Relaxed surfaces of AgAlS2 (Pna21)

Miller indices refer to the conventional cell with roughly a = 6.8 Å, b = 7.8 Å, c = 6.5 Å. A slab's termination, or an adsorbate's site, needn't be the most stable one. Unless it was free, the lattice is the bulk crystal's, which may come from another functional.

A (010) slab with H added as an adsorbate (Ag4Al4HS8, net moment 1 μB), relaxed in RPBE with the first 8 atoms held:
17
Lattice="6.569 0 0 0 6.7436 0 0 0 20.8602" pbc="T T F"
S 2.167 0.141 5.609
S 5.892 2.658 6.316
Ag 3.405 2.11 6.518
Al 0.364 0.693 6.665
Ag 3.088 6.198 7.916
S 5.807 6.047 8.051
Al 6.514 3.842 8.166
S 2.255 3.71 8.284
S 5.505 3.004 10.058
S 2.551 0.629 10.24
Al 3.149 2.853 10.224
Ag 6.476 0.596 10.406
Ag 0.195 4.324 11.834
S 2.617 3.918 12.136
Al 3.198 6.178 12.182
S 5.454 6.259 12.416
H 2.469 0.085 13.438
